Relaxed point defects in Ga7AlSb8 (F-43m)

Each is one defect in a periodic cell, named by the atoms that it adds and removes. Nearby atoms may have rearranged, and its site needn't be the most stable one. Unless it was free, the lattice is the bulk crystal's, which may come from another functional.

One interstitial Al atom (Al9Ga56Sb64, charge +3), relaxed in r2SCAN+rVV10:
129
Lattice="-12.2223 0 12.2223 0 12.2223 12.2223 -12.2223 12.2223 0" pbc="T T T"
Sb -1.523 1.524 1.522
Sb -4.576 4.579 1.515
Sb -7.63 7.629 1.501
Sb -10.692 10.691 1.51
Ga -3.049 0.002 3.046
Ga -6.094 3.052 3.041
Ga -9.133 6.097 3.04
Ga -12.225 9.189 3.049
Ga -9.185 12.226 3.05
Sb -10.663 7.653 4.538
Sb -7.65 10.665 4.539
Sb -4.571 1.527 4.569
Sb -7.62 4.573 4.562
Sb -1.516 4.579 4.573
Sb -4.56 7.635 4.559
Sb -13.746 10.701 4.571
Sb -10.688 13.759 4.566
Ga -6.092 0 6.091
Ga -9.124 3.053 6.091
Ga -3.043 3.053 6.091
Al -6.096 6.111 6.092
Ga -3.04 9.137 6.097
Ga -15.259 9.193 6.103
Ga -9.155 9.159 6.119
Al -12.214 12.228 6.1
Ga -9.183 15.271 6.106
Ga -12.08 6.206 6.2
Ga -6.203 12.082 6.2
Sb -7.625 1.506 7.626
Sb -10.664 4.539 7.644
Sb -4.565 4.575 7.615
Sb -13.762 7.631 7.627
Sb -7.63 7.63 7.626
Sb -1.501 7.628 7.629
Sb -16.805 10.692 7.631
Sb -10.685 10.687 7.621
Sb -4.54 10.667 7.646
Sb -13.75 13.755 7.627
Sb -7.625 13.763 7.624
Sb -10.691 16.805 7.639
Ga -6.09 3.054 9.123
Ga -3.043 6.098 9.131
Ga -12.191 9.148 9.141
Ga -15.261 12.226 9.137
Ga -9.138 12.196 9.135
Ga -12.222 15.267 9.143
Ga -9.159 -0.001 9.16
Ga -12.223 3.058 9.185
Ga -15.262 6.105 9.183
Ga -9.155 6.122 9.152
Ga -18.328 9.17 9.162
Ga -6.122 9.161 9.151
Ga -3.052 12.226 9.183
Ga -6.106 15.27 9.182
Sb -10.649 13.762 10.646
Sb -10.688 1.517 10.688
Sb -7.647 4.539 10.66
Sb -13.748 4.575 10.694
Sb -16.803 7.638 10.683
Sb -10.68 7.63 10.678
Sb -4.541 7.654 10.658
Sb -19.866 10.683 10.68
Sb -13.766 10.656 10.653
Sb -7.625 10.687 10.681
Sb -1.511 10.69 10.689
Sb -16.812 13.733 10.661
Sb -4.568 13.758 10.687
Sb -13.726 16.817 10.673
Sb -7.639 16.805 10.689
Sb -10.676 19.87 10.677
Ga -6.203 6.207 12.076
Ga -12.066 12.071 12.064
Ga -15.256 15.26 12.133
Ga -12.222 0.005 12.22
Ga -15.27 3.053 12.222
Ga -9.184 3.058 12.223
Al -12.216 6.113 12.214
Ga -15.264 9.142 12.221
Ga -9.144 9.149 12.189
Ga -21.382 9.167 12.215
Ga -3.053 9.19 12.222
Al -18.34 12.22 12.203
Al -6.105 12.227 12.211
Ga -9.145 15.267 12.22
Al -12.209 18.351 12.206
Sb -10.695 4.576 13.745
Sb -16.817 10.676 13.718
Sb -4.575 10.701 13.744
Sb -19.881 13.735 13.731
Sb -13.656 13.664 13.655
Sb -7.63 13.754 13.748
Sb -16.844 16.847 13.723
Sb -10.675 16.818 13.722
Sb -13.735 19.883 13.731
Sb -13.752 7.631 13.751
Sb -7.629 7.632 13.76
Sb -10.655 10.656 13.765
Al -15.238 15.215 15.231
Ga -12.221 3.054 15.268
Ga -15.269 6.096 15.267
Ga -9.184 6.105 15.261
Ga -18.318 9.138 15.261
Ga -12.221 9.141 15.264
Ga -6.104 9.191 15.258
Ga -15.251 12.136 15.253
Ga -9.138 12.224 15.261
Ga -18.432 15.291 15.285
Ga -12.13 15.257 15.254
Ga -15.285 18.435 15.281
Sb -10.683 7.638 16.803
Sb -13.719 10.674 16.818
Sb -7.631 10.692 16.804
Sb -16.836 13.732 16.835
Sb -10.66 13.731 16.813
Sb -19.892 16.83 16.827
Sb -13.729 16.841 16.835
Sb -16.817 19.903 16.817
Ga -9.16 9.17 18.329
Al -12.204 12.219 18.34
Ga -24.432 18.323 18.318
Al -18.339 18.356 18.338
Ga -15.285 15.29 18.432
Sb -10.679 10.683 19.866
Sb -13.731 13.734 19.881
Sb -16.828 16.83 19.89
Sb -19.868 19.873 19.869
Ga -12.214 9.167 21.382
Ga -21.384 18.333 21.383
Ga -18.32 18.323 24.431

Ga in place of one Sb atom (Al8Ga57Sb63, charge -2), relaxed in r2SCAN+rVV10:
128
Lattice="-12.2223 0 12.2223 0 12.2223 12.2223 -12.2223 12.2223 0" pbc="T T T"
Sb -1.528 1.527 1.529
Sb -4.584 4.589 1.523
Sb -7.633 7.635 1.524
Sb -10.695 10.693 1.527
Ga -12.228 9.172 3.065
Ga -15.272 12.214 3.065
Ga -9.167 12.227 3.06
Sb -4.582 1.525 4.588
Sb -7.638 4.58 4.578
Sb -1.53 4.582 4.582
Sb -10.693 7.635 4.585
Sb -4.573 7.644 4.566
Sb -13.753 10.686 4.601
Sb -7.636 10.691 4.582
Sb -10.694 13.754 4.579
Al -6.104 6.12 6.111
Ga -9.176 9.184 6.118
Ga -18.318 12.198 6.122
Al -12.219 12.233 6.14
Ga -15.253 15.262 6.124
Ga -9.168 15.278 6.111
Ga -15.28 9.164 6.151
Sb -7.629 1.525 7.636
Sb -10.693 4.588 7.631
Sb -4.581 4.569 7.638
Sb -7.651 7.64 7.643
Sb -1.529 7.635 7.638
Sb -4.585 10.692 7.636
Sb -7.643 13.746 7.644
Sb -10.701 16.802 7.641
Sb -13.709 7.664 7.669
Sb -16.771 10.732 7.673
Sb -10.71 10.663 7.655
Sb -13.786 13.724 7.673
Ga -12.224 3.067 9.168
Ga -15.28 6.146 9.161
Ga -9.178 6.119 9.186
Ga -18.293 9.162 9.161
Ga -6.121 9.17 9.17
Ga -21.377 12.216 9.168
Ga -9.196 12.221 9.161
Ga -12.218 15.244 9.161
Ga -18.318 15.264 9.188
Ga -15.274 18.319 9.169
Ga -12.34 9.305 9.287
Ga -15.139 12.092 9.311
Sb -10.718 7.669 10.646
Sb -10.691 1.529 10.69
Sb -13.753 4.595 10.687
Sb -7.637 4.581 10.693
Sb -4.583 7.635 10.691
Sb -16.772 7.665 10.73
Sb -19.844 10.688 10.689
Ga -13.742 10.68 10.689
Sb -7.658 10.686 10.692
Sb -1.527 10.692 10.694
Sb -16.774 13.724 10.661
Sb -10.718 13.718 10.72
Sb -4.577 13.757 10.687
Sb -13.754 16.779 10.693
Sb -7.638 16.803 10.694
Sb -10.684 19.865 10.686
Ga -15.153 9.314 12.095
Ga -12.364 12.097 12.08
Ga -12.221 0.004 12.221
Ga -15.271 3.066 12.216
Ga -9.168 3.064 12.227
Ga -18.321 6.124 12.195
Ga -6.115 6.113 12.228
Al -12.223 6.152 12.221
Ga -21.378 9.174 12.216
Ga -9.206 9.162 12.222
Ga -3.059 9.166 12.225
Al -18.312 12.237 12.228
Al -6.121 12.224 12.216
Ga -15.287 15.246 12.229
Ga -9.18 15.265 12.199
Al -12.228 18.331 12.214
Sb -10.701 4.59 13.743
Sb -7.648 7.644 13.745
Sb -13.796 7.674 13.721
Sb -16.788 10.667 13.727
Sb -10.734 10.729 13.708
Sb -13.726 13.716 13.724
Sb -16.806 16.803 13.748
Sb -10.695 16.795 13.746
Sb -4.583 10.693 13.752
Sb -19.87 13.755 13.755
Sb -7.654 13.752 13.756
Sb -13.756 19.864 13.757
Ga -12.221 9.163 15.238
Ga -15.288 12.224 15.248
Ga -12.216 3.062 15.277
Ga -15.253 6.122 15.26
Ga -9.168 6.11 15.276
Ga -18.322 9.186 15.263
Ga -9.181 12.191 15.259
Ga -18.337 15.281 15.28
Ga -12.244 15.265 15.259
Ga -6.107 15.274 15.271
Ga -15.286 18.333 15.283
Ga -9.17 18.332 15.269
Ga -18.335 21.384 15.279
Sb -10.699 7.645 16.796
Sb -13.752 10.69 16.783
Sb -7.638 10.695 16.804
Sb -16.802 13.748 16.802
Sb -10.684 13.755 16.783
Sb -19.865 16.805 16.805
Sb -13.749 16.802 16.804
Sb -16.793 19.876 16.806
Ga -12.217 6.112 18.328
Ga -15.271 9.172 18.322
Ga -18.336 12.231 18.331
Al -12.224 12.227 18.317
Ga -15.286 15.285 18.334
Ga -9.166 15.273 18.331
Al -18.334 18.344 18.332
Ga -12.244 18.346 18.339
Ga -21.386 21.385 18.331
Sb -10.691 10.694 19.859
Sb -13.754 13.756 19.863
Sb -16.799 16.813 19.867
Sb -19.861 19.875 19.872
Ga -12.218 9.167 21.384
Ga -15.279 12.224 21.386
Ga -18.332 15.284 21.38
Ga -21.384 18.331 21.379
